Relaxed structures from a DFT study of Mg in place of Al at the 180° domain wall on (10-10) in wurtzite AlN

They can include metastable forms and reference structures, such as a clean host or a free molecule. Learned potentials proposed many of the starting structures, and made any amorphous part.

The defect with the wall at one place (Al107MgN108, charge -1), relaxed in r2SCAN+rVV10:
216
Lattice="9.8285 0 0 0 9.4973 0 -0.001 1.5844 24.7418" pbc="T T T"
N 2.665 2.287 0.958
Al 4.593 2.287 0.958
N 7.579 2.287 0.959
Al 9.507 2.286 0.96
N 2.666 5.452 0.96
Al 4.594 5.452 0.96
N 7.578 5.453 0.963
Al 9.506 5.453 0.967
N 2.665 8.618 0.958
Al 4.593 8.618 0.958
N 7.579 8.618 0.959
Al 9.507 8.619 0.96
Al 2.119 0.704 1.838
Al 7.033 0.704 1.838
Al 2.119 3.869 1.839
Al 7.032 3.869 1.84
Al 2.119 7.036 1.839
Al 7.032 7.036 1.84
N 0.223 0.704 1.856
N 5.137 0.704 1.854
N 0.223 3.868 1.857
N 5.137 3.869 1.855
N 0.223 7.037 1.857
N 5.137 7.036 1.855
N 2.675 0.704 3.676
Al 4.576 0.704 3.68
N 7.589 0.704 3.676
Al 9.49 0.704 3.681
N 2.675 3.869 3.677
Al 4.576 3.869 3.681
N 7.589 3.869 3.677
Al 9.49 3.869 3.682
N 2.675 7.036 3.677
Al 4.576 7.036 3.681
N 7.589 7.036 3.678
Al 9.49 7.036 3.682
N 0.217 2.287 4.59
Al 2.119 2.287 4.582
N 5.131 2.287 4.589
Al 7.033 2.287 4.582
N 0.217 5.452 4.589
Al 2.119 5.452 4.581
N 5.132 5.453 4.588
Al 7.033 5.453 4.582
N 0.217 8.619 4.589
Al 2.119 8.619 4.581
N 5.132 8.619 4.589
Al 7.033 8.619 4.582
N 2.68 2.287 6.411
Al 4.576 2.287 6.424
N 7.594 2.287 6.412
Al 9.49 2.287 6.424
N 2.68 5.452 6.41
Al 4.576 5.452 6.423
N 7.594 5.453 6.411
Al 9.49 5.452 6.423
N 2.68 8.619 6.41
Al 4.576 8.619 6.423
N 7.594 8.619 6.411
Al 9.49 8.619 6.423
N 0.208 0.704 7.305
Al 2.136 0.704 7.303
N 5.122 0.704 7.307
Al 7.05 0.704 7.304
N 0.208 3.87 7.305
Al 2.136 3.87 7.303
N 5.122 3.87 7.307
Al 7.05 3.87 7.304
N 0.209 7.036 7.301
Al 2.137 7.036 7.301
N 5.121 7.036 7.305
Al 7.049 7.036 7.302
Al 0.307 0.704 9.216
N 2.236 0.704 9.204
Al 5.221 0.705 9.218
N 7.149 0.704 9.205
Al 0.307 3.871 9.216
N 2.236 3.87 9.204
Al 5.221 3.87 9.218
N 7.149 3.87 9.205
Al 0.308 7.036 9.21
N 2.236 7.036 9.201
Al 5.221 7.036 9.216
N 7.148 7.036 9.202
Al 2.779 2.287 10.099
N 4.676 2.287 10.101
Al 7.695 2.287 10.1
N 9.59 2.287 10.095
Al 2.781 5.454 10.096
N 4.676 5.454 10.099
Al 7.694 5.454 10.097
N 9.59 5.457 10.092
Al 2.781 8.618 10.097
N 4.676 8.618 10.099
Al 7.694 8.618 10.097
N 9.59 8.615 10.092
Al 0.319 2.288 11.937
N 2.222 2.288 11.923
Al 5.238 2.287 11.94
N 7.138 2.288 11.925
Al 0.324 5.459 11.929
N 2.225 5.456 11.92
Al 5.237 5.454 11.938
N 7.135 5.456 11.92
Al 0.324 8.614 11.929
N 2.225 8.616 11.92
Al 5.237 8.618 11.938
N 7.135 8.616 11.92
Al 2.774 3.871 12.845
N 4.677 3.872 12.833
Al 7.694 3.874 12.845
N 9.595 3.885 12.811
Al 2.775 7.036 12.847
N 4.679 7.036 12.84
Al 7.69 7.036 12.845
N 9.594 7.036 12.836
Al 2.774 10.201 12.845
N 4.677 10.2 12.833
Al 7.694 10.198 12.845
N 9.595 10.188 12.811
Al 0.314 3.862 14.657
N 2.226 3.873 14.661
Al 5.233 3.874 14.672
N 7.126 3.884 14.658
Al 0.317 7.036 14.679
N 2.22 7.036 14.666
Al 5.233 7.036 14.679
N 7.136 7.036 14.665
Al 0.314 10.21 14.657
N 2.226 10.2 14.662
Al 5.233 10.199 14.672
N 7.126 10.188 14.658
N 9.555 2.288 15.437
Al 2.783 2.288 15.598
N 4.696 2.288 15.567
Al 7.697 2.288 15.567
Al 2.769 5.451 15.589
N 4.673 5.455 15.584
Al 7.692 5.452 15.588
N 9.595 5.453 15.582
Al 2.769 8.622 15.589
N 4.673 8.617 15.584
Al 7.692 8.62 15.588
N 9.595 8.62 15.582
Mg 0.284 2.288 17.413
N 2.347 2.288 17.413
Al 5.222 2.288 17.416
N 7.146 2.288 17.413
Al 0.315 5.453 17.433
N 2.227 5.455 17.414
Al 5.231 5.457 17.417
N 7.124 5.463 17.406
Al 0.315 8.62 17.433
N 2.227 8.617 17.414
Al 5.231 8.616 17.417
N 7.124 8.609 17.406
Al 2.784 3.86 18.321
N 4.697 3.884 18.341
Al 7.698 3.885 18.336
Al 2.771 7.037 18.326
N 4.674 7.036 18.336
Al 7.699 7.037 18.321
N 9.597 7.036 18.333
Al 2.784 10.213 18.322
N 4.697 10.189 18.341
Al 7.699 10.188 18.337
N 9.555 3.986 18.404
N 9.555 10.087 18.404
Al 0.313 3.888 20.16
N 2.226 3.874 20.166
Al 5.232 3.873 20.163
N 7.126 3.872 20.178
Al 0.312 7.037 20.16
N 2.219 7.037 20.163
Al 5.234 7.037 20.158
N 7.139 7.037 20.161
Al 0.313 10.185 20.16
N 2.226 10.199 20.166
Al 5.232 10.2 20.163
N 7.126 10.201 20.178
Al 2.773 2.288 21.06
N 4.674 2.288 21.081
Al 7.697 2.288 21.064
N 9.597 2.288 21.084
Al 2.777 5.454 21.064
N 4.678 5.458 21.083
Al 7.699 5.453 21.067
N 9.596 5.465 21.107
Al 2.777 8.619 21.064
N 4.678 8.615 21.083
Al 7.699 8.62 21.067
N 9.596 8.608 21.107
Al 0.322 2.288 22.903
N 2.218 2.288 22.905
Al 5.237 2.288 22.903
N 7.133 2.288 22.907
Al 0.324 5.458 22.916
N 2.221 5.455 22.908
Al 5.237 5.455 22.906
N 7.132 5.456 22.908
Al 0.324 8.616 22.916
N 2.221 8.618 22.908
Al 5.237 8.618 22.906
N 7.132 8.618 22.908
Al 2.764 3.87 23.785
N 4.692 3.871 23.8
Al 7.679 3.871 23.786
N 9.608 3.871 23.806
Al 2.766 7.037 23.788
N 4.693 7.037 23.804
Al 7.68 7.037 23.79
N 9.608 7.037 23.817
Al 2.764 10.203 23.785
N 4.692 10.203 23.801
Al 7.679 10.202 23.786
N 9.608 10.203 23.806

The defect with the wall at one place (Al107MgN108, charge -1), relaxed in r2SCAN+rVV10:
216
Lattice="9.8285 0 0 0 9.4973 0 -0.001 1.5844 24.7418" pbc="T T T"
N 2.675 2.286 0.947
N 7.586 2.286 0.945
N 2.674 5.452 0.95
N 7.587 5.452 0.949
N 2.674 8.617 0.95
N 7.588 8.618 0.949
Al 4.602 2.286 0.961
Al 9.515 2.286 0.955
Al 4.602 5.452 0.963
Al 9.516 5.451 0.961
Al 4.602 8.617 0.963
Al 9.516 8.618 0.961
N 0.233 0.707 1.837
Al 2.128 0.704 1.841
N 5.147 0.704 1.844
Al 7.042 0.704 1.841
N 0.233 3.865 1.837
Al 2.128 3.868 1.841
N 5.147 3.868 1.844
Al 7.042 3.868 1.841
N 0.233 7.035 1.84
Al 2.128 7.035 1.844
N 5.147 7.035 1.846
Al 7.044 7.035 1.844
N 2.687 0.706 3.665
Al 4.586 0.704 3.683
N 7.598 0.706 3.665
Al 9.499 0.709 3.674
N 2.687 3.866 3.665
Al 4.586 3.868 3.683
N 7.598 3.866 3.665
Al 9.498 3.864 3.674
N 2.684 7.035 3.67
Al 4.585 7.035 3.685
N 7.601 7.035 3.667
Al 9.504 7.035 3.681
N 0.229 2.286 4.58
Al 2.133 2.286 4.59
N 5.144 2.286 4.585
Al 7.048 2.286 4.591
N 0.228 5.438 4.556
Al 2.129 5.448 4.589
N 5.146 5.45 4.578
Al 7.049 5.451 4.59
N 0.228 8.632 4.556
Al 2.129 8.621 4.589
N 5.146 8.619 4.578
Al 7.049 8.618 4.59
N 2.687 2.286 6.409
Al 4.59 2.286 6.424
N 7.602 2.286 6.41
Al 9.506 2.286 6.424
N 2.697 5.439 6.403
Al 4.59 5.449 6.417
N 7.597 5.449 6.406
Al 9.508 5.46 6.402
N 2.697 8.631 6.403
Al 4.59 8.621 6.417
N 7.597 8.62 6.406
Al 9.508 8.61 6.402
N 0.268 7.035 7.182
N 0.227 0.703 7.326
Al 2.13 0.702 7.333
N 5.15 0.705 7.328
Al 7.054 0.701 7.334
N 0.227 3.87 7.326
Al 2.13 3.87 7.333
N 5.15 3.867 7.328
Al 7.054 3.872 7.334
Al 2.125 7.035 7.312
N 5.126 7.035 7.312
Al 7.04 7.035 7.342
N 2.698 0.713 9.151
Al 4.591 0.707 9.162
N 7.596 0.705 9.159
Al 9.508 0.703 9.177
N 2.698 3.859 9.151
Al 4.591 3.866 9.162
N 7.596 3.868 9.159
Al 9.508 3.87 9.177
N 2.677 7.035 9.158
Al 4.601 7.035 9.161
N 7.476 7.035 9.158
Mg 9.538 7.035 9.157
N 0.226 2.286 10.077
Al 2.124 2.287 10.066
N 5.148 2.286 10.081
Al 7.051 2.287 10.07
N 0.267 5.337 10.149
Al 2.124 5.438 10.081
N 5.126 5.439 10.086
Al 7.038 5.463 10.066
Al 2.124 8.632 10.081
N 5.126 8.631 10.086
Al 7.038 8.607 10.066
N 0.267 8.733 10.149
N 2.683 2.287 11.905
Al 4.588 2.287 11.902
N 7.603 2.287 11.907
Al 9.511 2.287 11.904
N 7.596 5.449 11.911
Al 9.509 5.435 11.904
N 2.696 5.452 11.923
Al 4.59 5.45 11.907
N 2.696 8.619 11.923
Al 4.59 8.62 11.907
N 7.596 8.621 11.911
Al 9.509 8.636 11.904
Al 2.123 3.87 12.812
N 5.144 3.865 12.828
Al 7.045 3.869 12.809
N 0.226 7.035 12.828
Al 2.125 7.035 12.808
N 5.148 7.035 12.825
Al 7.049 7.035 12.805
Al 2.123 10.2 12.812
N 5.144 10.206 12.828
Al 7.045 10.201 12.809
N 0.226 3.858 12.851
N 0.226 10.213 12.851
Al 4.585 7.035 14.647
N 7.604 7.035 14.65
Al 9.5 7.036 14.648
N 2.69 3.868 14.653
Al 4.585 3.868 14.651
N 7.601 3.868 14.652
Al 9.498 3.866 14.661
N 2.689 7.035 14.651
N 2.69 10.203 14.653
Al 4.585 10.202 14.65
N 7.601 10.203 14.652
Al 9.498 10.205 14.661
Al 2.142 2.287 15.534
N 5.129 2.287 15.549
Al 7.056 2.287 15.533
Al 2.143 5.452 15.53
N 5.13 5.453 15.545
Al 7.058 5.453 15.529
Al 2.143 8.618 15.53
N 5.13 8.618 15.545
Al 7.058 8.618 15.529
N 0.213 2.287 15.561
N 0.214 5.453 15.55
N 0.214 8.618 15.55
N 2.245 2.287 17.449
Al 5.229 2.287 17.447
N 7.157 2.287 17.447
Al 0.316 5.453 17.447
N 2.244 5.452 17.446
Al 5.23 5.453 17.444
N 7.157 5.453 17.444
Al 0.316 8.618 17.447
N 2.244 8.619 17.446
Al 5.23 8.618 17.444
N 7.157 8.618 17.444
Al 0.317 2.287 17.453
Al 2.79 3.87 18.326
N 4.686 3.871 18.341
Al 7.704 3.87 18.325
N 9.6 3.871 18.344
Al 2.79 7.036 18.325
N 4.686 7.036 18.34
Al 7.704 7.036 18.324
N 9.6 7.036 18.342
Al 2.79 10.201 18.326
N 4.686 10.201 18.341
Al 7.704 10.201 18.325
N 9.6 10.2 18.344
Al 0.332 3.871 20.169
N 2.234 3.87 20.164
Al 5.247 3.87 20.167
N 7.148 3.87 20.163
Al 0.332 7.036 20.168
N 2.234 7.036 20.163
Al 5.247 7.036 20.167
N 7.148 7.036 20.162
Al 0.332 10.201 20.169
N 2.234 10.201 20.164
Al 5.247 10.201 20.167
N 7.148 10.201 20.163
Al 2.789 2.287 21.068
N 4.691 2.287 21.075
Al 7.704 2.287 21.067
N 9.605 2.287 21.075
Al 2.79 5.453 21.068
N 4.691 5.453 21.075
Al 7.704 5.453 21.067
N 9.605 5.454 21.075
Al 2.79 8.618 21.069
N 4.691 8.618 21.076
Al 7.704 8.618 21.068
N 9.605 8.618 21.076
Al 0.332 2.287 22.909
N 2.228 2.287 22.897
Al 5.247 2.287 22.91
N 7.142 2.287 22.896
Al 0.332 5.454 22.909
N 2.228 5.453 22.897
Al 5.247 5.454 22.91
N 7.142 5.454 22.896
Al 0.332 8.619 22.911
N 2.228 8.619 22.898
Al 5.247 8.619 22.911
N 7.142 8.619 22.897
Al 2.773 3.87 23.789
N 4.701 3.87 23.791
Al 7.685 3.87 23.787
N 9.613 3.87 23.788
Al 2.772 7.036 23.791
N 4.701 7.036 23.793
Al 7.687 7.036 23.79
N 9.614 7.036 23.792
Al 2.772 10.201 23.791
N 4.701 10.201 23.793
Al 7.686 10.201 23.789
N 9.614 10.202 23.791

The defect with the wall at one place (Al107MgN108, charge -1), relaxed in r2SCAN+rVV10:
216
Lattice="9.8285 0 0 0 9.4973 0 -0.001 1.5844 24.7418" pbc="T T T"
N 2.664 2.287 0.949
N 7.577 2.287 0.95
N 2.664 5.453 0.949
N 7.577 5.454 0.95
Al 4.592 2.287 0.958
Al 9.506 2.287 0.958
Al 4.592 5.453 0.958
Al 9.506 5.454 0.958
N 2.664 8.619 0.95
Al 4.592 8.619 0.959
N 7.578 8.619 0.951
Al 9.506 8.618 0.959
N 0.222 0.704 1.845
Al 2.118 0.704 1.838
N 5.136 0.704 1.846
Al 7.032 0.704 1.839
N 0.222 3.87 1.841
Al 2.118 3.87 1.836
N 5.136 3.87 1.844
Al 7.032 3.87 1.837
N 0.222 7.036 1.845
Al 2.118 7.036 1.839
N 5.136 7.036 1.846
Al 7.032 7.036 1.839
N 2.674 0.705 3.667
Al 4.576 0.704 3.681
N 7.589 0.705 3.668
Al 9.49 0.705 3.68
N 2.675 3.87 3.664
Al 4.576 3.87 3.679
N 7.588 3.87 3.665
Al 9.489 3.87 3.675
N 2.675 7.036 3.667
Al 4.576 7.036 3.681
N 7.589 7.036 3.668
Al 9.49 7.036 3.68
N 0.218 2.291 4.573
Al 2.119 2.289 4.579
N 5.132 2.288 4.579
Al 7.033 2.288 4.581
N 0.218 5.45 4.573
Al 2.119 5.452 4.579
N 5.132 5.452 4.579
Al 7.033 5.452 4.581
N 0.216 8.619 4.578
Al 2.117 8.619 4.581
N 5.134 8.619 4.58
Al 7.035 8.619 4.585
N 2.683 2.292 6.399
Al 4.576 2.29 6.422
N 7.594 2.289 6.402
Al 9.491 2.291 6.416
N 2.683 5.448 6.399
Al 4.576 5.451 6.422
N 7.594 5.452 6.402
Al 9.491 5.45 6.416
N 2.682 8.619 6.4
Al 4.575 8.619 6.422
N 7.595 8.619 6.409
Al 9.494 8.619 6.428
N 0.219 0.717 7.275
Al 2.14 0.708 7.298
N 5.118 0.707 7.295
Al 7.048 0.708 7.306
N 0.207 3.87 7.298
Al 2.133 3.87 7.303
N 5.123 3.87 7.303
Al 7.051 3.87 7.306
N 0.219 7.024 7.275
Al 2.14 7.033 7.298
N 5.118 7.034 7.295
Al 7.048 7.033 7.306
Al 0.301 0.698 9.196
N 2.24 0.707 9.194
Al 5.214 0.709 9.215
N 7.13 0.719 9.2
Al 0.303 3.871 9.22
N 2.231 3.87 9.201
Al 5.219 3.87 9.221
N 7.147 3.87 9.203
Al 0.301 7.043 9.196
N 2.24 7.035 9.194
Al 5.214 7.033 9.215
N 7.13 7.022 9.2
N 9.547 8.619 9.951
Al 2.77 2.285 10.098
N 4.667 2.291 10.104
Al 7.694 2.286 10.1
N 9.591 2.286 10.1
Al 2.77 5.456 10.098
N 4.667 5.45 10.104
Al 7.694 5.455 10.099
N 9.591 5.455 10.1
Al 2.785 8.619 10.107
N 4.69 8.619 10.087
Al 7.696 8.619 10.076
N 2.226 2.289 11.929
Al 5.233 2.291 11.939
N 7.123 2.298 11.924
N 7.123 5.443 11.924
N 2.226 5.452 11.929
Al 5.233 5.45 11.939
Mg 0.284 8.62 11.93
N 2.345 8.619 11.927
Al 5.223 8.619 11.937
N 7.145 8.619 11.929
Al 0.316 2.287 11.954
Al 0.317 5.454 11.954
Al 2.769 3.87 12.841
Al 7.696 3.871 12.838
N 9.595 3.871 12.848
Al 2.781 7.048 12.836
Al 2.781 10.191 12.836
N 4.672 3.871 12.853
N 9.554 6.922 12.92
N 4.695 7.023 12.858
Al 7.696 7.022 12.852
N 4.695 10.215 12.858
Al 7.696 10.216 12.852
N 9.554 10.317 12.92
Al 0.311 3.871 14.675
N 2.217 3.871 14.679
Al 5.233 3.871 14.673
N 7.137 3.871 14.678
Al 0.312 7.02 14.674
N 2.224 7.033 14.682
Al 5.231 7.034 14.678
N 7.124 7.036 14.695
Al 0.312 10.219 14.674
N 2.224 10.206 14.682
Al 5.231 10.204 14.678
N 7.124 10.203 14.695
Al 2.772 2.288 15.585
N 4.675 2.292 15.599
Al 7.694 2.287 15.588
N 9.594 2.299 15.622
N 4.675 5.449 15.599
N 9.593 5.442 15.622
Al 2.772 5.453 15.585
Al 7.694 5.455 15.588
Al 2.768 8.619 15.582
N 4.672 8.619 15.597
Al 7.692 8.619 15.585
N 9.594 8.619 15.599
Al 0.319 2.292 17.425
N 2.223 2.289 17.428
Al 5.232 2.289 17.416
N 7.134 2.29 17.427
Al 0.319 5.45 17.425
N 2.223 5.452 17.428
Al 5.232 5.453 17.416
N 7.134 5.452 17.427
Al 0.317 8.62 17.413
N 2.221 8.62 17.425
Al 5.232 8.62 17.412
N 7.135 8.62 17.426
Al 2.778 3.871 18.33
N 4.679 3.871 18.34
Al 7.691 3.871 18.331
Al 2.776 7.037 18.327
N 4.679 7.037 18.337
Al 7.691 7.037 18.328
N 9.594 7.037 18.341
Al 2.776 10.202 18.327
N 4.679 10.202 18.337
Al 7.691 10.203 18.327
N 9.594 10.202 18.341
N 9.593 3.871 18.352
Al 0.32 3.871 20.166
N 2.224 3.871 20.166
Al 5.233 3.871 20.16
N 7.136 3.871 20.166
Al 0.319 7.037 20.16
N 2.223 7.037 20.164
Al 5.233 7.037 20.157
N 7.137 7.037 20.164
Al 0.319 10.202 20.16
N 2.223 10.203 20.164
Al 5.233 10.203 20.157
N 7.137 10.203 20.164
Al 2.78 2.288 21.066
N 4.68 2.288 21.076
Al 7.694 2.288 21.067
N 9.595 2.287 21.079
Al 2.78 5.455 21.066
N 4.68 5.455 21.076
Al 7.694 5.454 21.067
N 9.595 5.455 21.079
Al 2.78 8.62 21.065
N 4.68 8.62 21.075
Al 7.694 8.62 21.066
N 9.595 8.62 21.078
Al 0.322 2.288 22.907
N 2.218 2.288 22.899
Al 5.236 2.288 22.906
N 7.132 2.288 22.899
Al 0.322 5.455 22.908
N 2.218 5.455 22.899
Al 5.237 5.454 22.906
N 7.132 5.454 22.899
Al 0.322 8.62 22.906
N 2.218 8.62 22.898
Al 5.236 8.62 22.905
N 7.132 8.62 22.898
Al 2.763 3.871 23.786
N 4.691 3.871 23.793
Al 7.677 3.871 23.786
N 9.605 3.871 23.794
Al 2.763 7.038 23.786
N 4.691 7.037 23.793
Al 7.677 7.038 23.787
N 9.605 7.038 23.794
Al 2.763 10.203 23.787
N 4.691 10.203 23.794
Al 7.677 10.203 23.787
N 9.605 10.202 23.795

The defect with the wall at one place (Al107MgN108, charge -1), relaxed in r2SCAN+rVV10:
216
Lattice="9.8285 0 0 0 9.4973 0 -0.001 1.5844 24.7418" pbc="T T T"
N 2.663 2.286 0.949
N 7.577 2.287 0.95
N 2.663 5.453 0.949
N 7.577 5.453 0.95
N 2.663 8.618 0.95
Al 4.591 2.287 0.958
Al 9.505 2.286 0.957
Al 4.591 5.453 0.958
Al 9.505 5.453 0.957
Al 4.591 8.618 0.959
N 7.577 8.618 0.951
Al 9.505 8.618 0.959
N 0.222 0.704 1.844
Al 2.117 0.704 1.839
N 5.136 0.704 1.846
Al 7.032 0.704 1.84
N 0.222 3.87 1.84
Al 2.118 3.87 1.837
N 5.135 3.87 1.845
Al 7.031 3.87 1.838
N 0.222 7.035 1.844
Al 2.118 7.036 1.839
N 5.136 7.036 1.846
Al 7.032 7.036 1.84
N 2.674 0.704 3.667
Al 4.574 0.704 3.68
N 7.588 0.704 3.668
Al 9.489 0.705 3.678
N 2.675 3.87 3.664
Al 4.574 3.87 3.679
N 7.587 3.87 3.665
Al 9.488 3.87 3.671
N 2.674 7.036 3.667
Al 4.574 7.036 3.68
N 7.588 7.036 3.668
Al 9.489 7.035 3.678
N 0.217 2.291 4.571
Al 2.121 2.288 4.584
N 5.131 2.288 4.58
Al 7.034 2.288 4.585
N 0.217 5.449 4.571
Al 2.121 5.452 4.584
N 5.131 5.452 4.58
Al 7.034 5.452 4.585
N 0.217 8.619 4.574
Al 2.12 8.619 4.586
N 5.132 8.619 4.581
Al 7.036 8.619 4.588
N 2.677 2.29 6.402
Al 4.579 2.287 6.419
N 7.587 2.29 6.404
Al 9.491 2.293 6.407
N 2.677 5.45 6.402
N 7.587 5.45 6.404
Al 9.491 5.447 6.407
Al 4.579 5.453 6.419
N 2.675 8.619 6.405
Al 4.578 8.619 6.42
N 7.591 8.619 6.408
Al 9.497 8.619 6.415
N 0.218 0.72 7.289
Al 2.117 0.707 7.323
N 5.135 0.705 7.319
Al 7.035 0.705 7.326
N 0.217 3.87 7.317
Al 2.118 3.87 7.324
N 5.132 3.87 7.323
Al 7.033 3.87 7.327
N 0.218 7.021 7.29
Al 2.117 7.033 7.323
N 5.135 7.035 7.319
Al 7.035 7.035 7.326
N 2.69 0.712 9.135
N 7.595 0.712 9.144
Al 9.499 0.702 9.139
N 2.678 3.87 9.145
N 7.594 3.87 9.147
N 2.69 7.029 9.136
N 7.595 7.029 9.144
Al 9.499 7.038 9.139
Al 4.579 0.701 9.166
Al 4.572 3.87 9.166
Al 9.493 3.87 9.167
Al 4.579 7.039 9.166
N 0.232 8.619 9.902
N 0.208 2.287 10.043
Al 2.134 2.282 10.043
N 5.12 2.289 10.046
Al 7.05 2.288 10.049
N 0.208 5.453 10.043
Al 2.134 5.458 10.043
N 5.12 5.452 10.046
Al 7.05 5.453 10.049
Al 2.115 8.619 10.04
N 5.145 8.619 10.039
Al 7.071 8.619 10.055
N 2.242 2.29 11.944
N 7.131 2.298 11.949
N 7.131 5.443 11.949
N 2.242 5.45 11.944
N 2.355 8.619 11.905
Al 0.305 2.289 11.971
Al 5.215 2.291 11.961
Al 0.306 5.451 11.971
Al 5.215 5.45 11.961
Mg 0.219 8.619 11.952
Al 5.192 8.619 11.955
N 7.157 8.619 11.964
Al 2.774 3.87 12.835
Al 7.701 3.87 12.835
Al 2.779 7.051 12.819
Al 2.778 10.187 12.819
N 4.669 3.87 12.857
N 9.593 3.87 12.85
N 9.55 6.916 12.928
N 4.686 7.024 12.862
Al 7.696 7.017 12.856
N 4.686 10.214 12.862
Al 7.696 10.222 12.857
N 9.55 10.322 12.928
Al 0.313 3.871 14.68
N 2.217 3.87 14.677
Al 5.236 3.87 14.678
N 7.138 3.87 14.68
Al 0.316 7.019 14.68
N 2.225 7.035 14.677
Al 5.23 7.034 14.683
N 7.122 7.034 14.7
Al 0.316 10.219 14.68
N 2.225 10.203 14.677
Al 5.23 10.204 14.683
N 7.122 10.204 14.7
Al 2.771 2.287 15.581
N 4.674 2.292 15.6
Al 7.694 2.287 15.591
N 9.594 2.299 15.624
N 4.674 5.449 15.6
N 9.594 5.442 15.624
Al 2.771 5.454 15.581
Al 7.693 5.454 15.59
Al 2.767 8.619 15.579
N 4.671 8.619 15.598
Al 7.69 8.619 15.586
N 9.593 8.619 15.6
Al 0.32 2.292 17.427
N 2.223 2.289 17.426
Al 5.231 2.289 17.417
N 7.133 2.29 17.429
Al 0.32 5.449 17.427
N 2.223 5.453 17.426
Al 5.231 5.452 17.417
N 7.133 5.452 17.429
Al 0.317 8.619 17.414
N 2.22 8.619 17.424
Al 5.232 8.619 17.414
N 7.135 8.619 17.428
Al 2.777 3.871 18.329
N 4.679 3.871 18.34
Al 7.691 3.871 18.332
Al 2.776 7.037 18.326
N 4.678 7.037 18.337
Al 7.69 7.036 18.328
N 9.593 7.037 18.342
Al 2.776 10.202 18.326
N 4.678 10.202 18.337
Al 7.69 10.203 18.328
N 9.593 10.202 18.342
N 9.593 3.871 18.352
Al 0.319 3.871 20.166
N 2.223 3.871 20.166
Al 5.233 3.871 20.16
N 7.136 3.871 20.168
Al 0.319 7.037 20.16
N 2.223 7.037 20.163
Al 5.233 7.037 20.158
N 7.136 7.037 20.165
Al 0.319 10.202 20.16
N 2.222 10.202 20.163
Al 5.233 10.202 20.158
N 7.136 10.203 20.165
Al 2.78 2.287 21.066
N 4.68 2.287 21.077
Al 7.694 2.288 21.067
N 9.594 2.287 21.08
Al 2.78 5.454 21.066
N 4.68 5.454 21.077
Al 7.694 5.454 21.067
N 9.594 5.455 21.08
Al 2.779 8.62 21.065
N 4.68 8.62 21.076
Al 7.693 8.62 21.066
N 9.594 8.62 21.078
Al 0.322 2.287 22.907
N 2.218 2.288 22.899
Al 5.236 2.288 22.906
N 7.131 2.288 22.899
Al 0.322 5.455 22.908
N 2.218 5.454 22.899
Al 5.236 5.454 22.906
N 7.131 5.454 22.899
Al 0.322 8.62 22.906
N 2.218 8.62 22.898
Al 5.236 8.62 22.905
N 7.131 8.62 22.898
Al 2.763 3.871 23.786
N 4.69 3.871 23.794
Al 7.676 3.871 23.787
N 9.604 3.871 23.793
Al 2.763 7.037 23.786
N 4.69 7.037 23.794
Al 7.676 7.037 23.787
N 9.604 7.038 23.794
Al 2.763 10.202 23.787
N 4.69 10.202 23.794
Al 7.676 10.202 23.787
N 9.604 10.202 23.795
